Relaxed surfaces of HfScN2 (I41/amd)

Miller indices refer to the conventional cell with roughly a = 4.5 Å, c = 9.0 Å. A slab's termination, or an adsorbate's site, needn't be the most stable one. Unless it was free, the lattice is the bulk crystal's, which may come from another functional.

A (001) slab (4 Hf, 8 N and 4 Sc atoms), relaxed in RPBE:
16
Lattice="4.5473 0 0 0 4.5473 0 0 0 21.8711" pbc="T T F"
N 2.274 0 7.514
N 0 2.274 7.486
Sc 0 0 7.603
Hf 2.274 2.274 7.622
N 2.274 2.274 9.726
N 0 0 9.763
Hf 2.274 0 9.833
Sc 0 2.274 9.842
Hf 0 0 12.038
Sc 2.274 2.274 12.03
N 2.274 0 12.108
N 0 2.274 12.145
Hf 0 2.274 14.249
Sc 2.274 0 14.268
N 0 0 14.357
N 2.274 2.274 14.385

A (001) slab with H added as an adsorbate (1 H, 8 Hf, 16 N and 8 Sc atoms), relaxed in RPBE with the first 16 atoms held:
33
Lattice="4.5473 4.5473 0 -4.5473 4.5473 0 0 0 21.8711" pbc="T T F"
N 0 2.274 6.236
N 0 6.821 6.236
N -2.274 4.547 6.264
N 2.274 4.547 6.264
Sc 0 0 6.353
Hf -2.274 2.274 6.372
Hf 2.274 2.274 6.372
Sc 0 4.547 6.353
N 0 0 8.513
N -2.274 2.274 8.476
N 2.274 2.274 8.476
N 0 4.547 8.513
Sc 0 2.274 8.592
Hf -2.274 4.547 8.583
Hf 2.274 4.547 8.583
Sc 0 6.821 8.592
Hf 0 0.043 10.809
Sc -2.252 2.274 10.813
Sc 2.252 2.274 10.813
Hf 0 4.505 10.809
N 0 2.274 10.871
N -2.273 4.547 10.87
N 2.273 4.547 10.87
N 0 6.821 10.895
Hf 0 6.821 12.991
Sc -2.273 4.548 13.05
Sc 2.273 4.548 13.05
N 0 4.56 13.075
N -2.254 6.821 13.103
N 2.255 6.821 13.104
N 0 9.082 13.074
Hf -0.002 2.275 13.259
H 0.004 2.271 15.167

A (001) slab with S added as an adsorbate (8 Hf, 16 N, 1 S and 8 Sc atoms), relaxed in RPBE with the first 16 atoms held:
33
Lattice="4.5473 4.5473 0 -4.5473 4.5473 0 0 0 21.8711" pbc="T T F"
N 0 2.274 6.236
N 0 6.821 6.236
N -2.274 4.547 6.264
N 2.274 4.547 6.264
Sc 0 0 6.353
Hf -2.274 2.274 6.372
Hf 2.274 2.274 6.372
Sc 0 4.547 6.353
N 0 0 8.513
N -2.274 2.274 8.476
N 2.274 2.274 8.476
N 0 4.547 8.513
Sc 0 2.274 8.592
Hf -2.274 4.547 8.583
Hf 2.274 4.547 8.583
Sc 0 6.821 8.592
Hf 0 4.601 10.834
Sc -2.25 6.821 10.846
N 0 6.821 10.824
Sc 2.25 6.821 10.846
Hf 0 9.041 10.834
N 0 2.274 10.89
N -2.274 4.547 10.879
N 2.274 4.547 10.879
N 0 0.038 13.043
Hf 0 2.273 13.014
N 0 4.51 13.045
N -2.223 2.273 13.078
N 2.223 2.273 13.078
Sc -2.274 4.547 13.106
Sc 2.274 4.547 13.106
Hf 0 6.821 13.472
S 0 6.835 15.75

A (001) slab with S added as an adsorbate (8 Hf, 16 N, 1 S and 8 Sc atoms), relaxed in RPBE with the first 16 atoms held:
33
Lattice="4.5473 4.5473 0 -4.5473 4.5473 0 0 0 21.8711" pbc="T T F"
N 0 2.274 6.236
N 0 6.821 6.236
N -2.274 4.547 6.264
N 2.274 4.547 6.264
Sc 0 0 6.353
Hf -2.274 2.274 6.372
Hf 2.274 2.274 6.372
Sc 0 4.547 6.353
N 0 0 8.513
N -2.274 2.274 8.476
N 2.274 2.274 8.476
N 0 4.547 8.513
Sc 0 2.274 8.592
Hf -2.274 4.547 8.583
Hf 2.274 4.547 8.583
Sc 0 6.821 8.592
Hf 0.021 0.044 10.828
Sc -2.254 2.29 10.844
Sc 2.258 2.267 10.838
Hf -0.027 4.507 10.835
N -0.005 2.277 10.902
N -2.277 4.551 10.869
N 2.267 4.555 10.858
N 0.014 6.81 10.875
Hf 0 6.824 12.994
N -2.171 6.873 12.98
N -0.049 9.003 12.957
N -0.022 4.548 13.109
Sc 2.288 4.524 13.061
N -2.28 2.289 13.157
Hf -0.029 2.283 13.33
Sc -2.362 4.645 13.355
S 0.836 1.391 15.388

A (001) slab (8 Hf, 16 N and 8 Sc atoms), relaxed in RPBE with the first 16 atoms held:
32
Lattice="4.5473 4.5473 0 -4.5473 4.5473 0 0 0 21.8711" pbc="T T F"
N 0 2.274 6.236
N 0 6.821 6.236
N -2.274 4.547 6.264
N 2.274 4.547 6.264
Sc 0 0 6.353
Hf -2.274 2.274 6.372
Hf 2.274 2.274 6.372
Sc 0 4.547 6.353
N 0 0 8.513
N -2.274 2.274 8.476
N 2.274 2.274 8.476
N 0 4.547 8.513
Sc 0 2.274 8.592
Hf -2.274 4.547 8.583
Hf 2.274 4.547 8.583
Sc 0 6.821 8.592
Hf 0 0 10.794
Hf 0 4.547 10.794
Sc -2.271 6.821 10.784
Sc 2.271 6.821 10.784
N 0 2.274 10.897
N -2.274 4.547 10.861
N 2.274 4.547 10.861
N 0 6.821 10.897
Hf 0 2.274 13.001
Sc -2.273 4.548 13.02
Sc 2.273 4.548 13.02
Hf 0 6.82 13
N 0 0 13.108
N -2.273 2.274 13.135
N 2.273 2.274 13.135
N 0 4.548 13.107
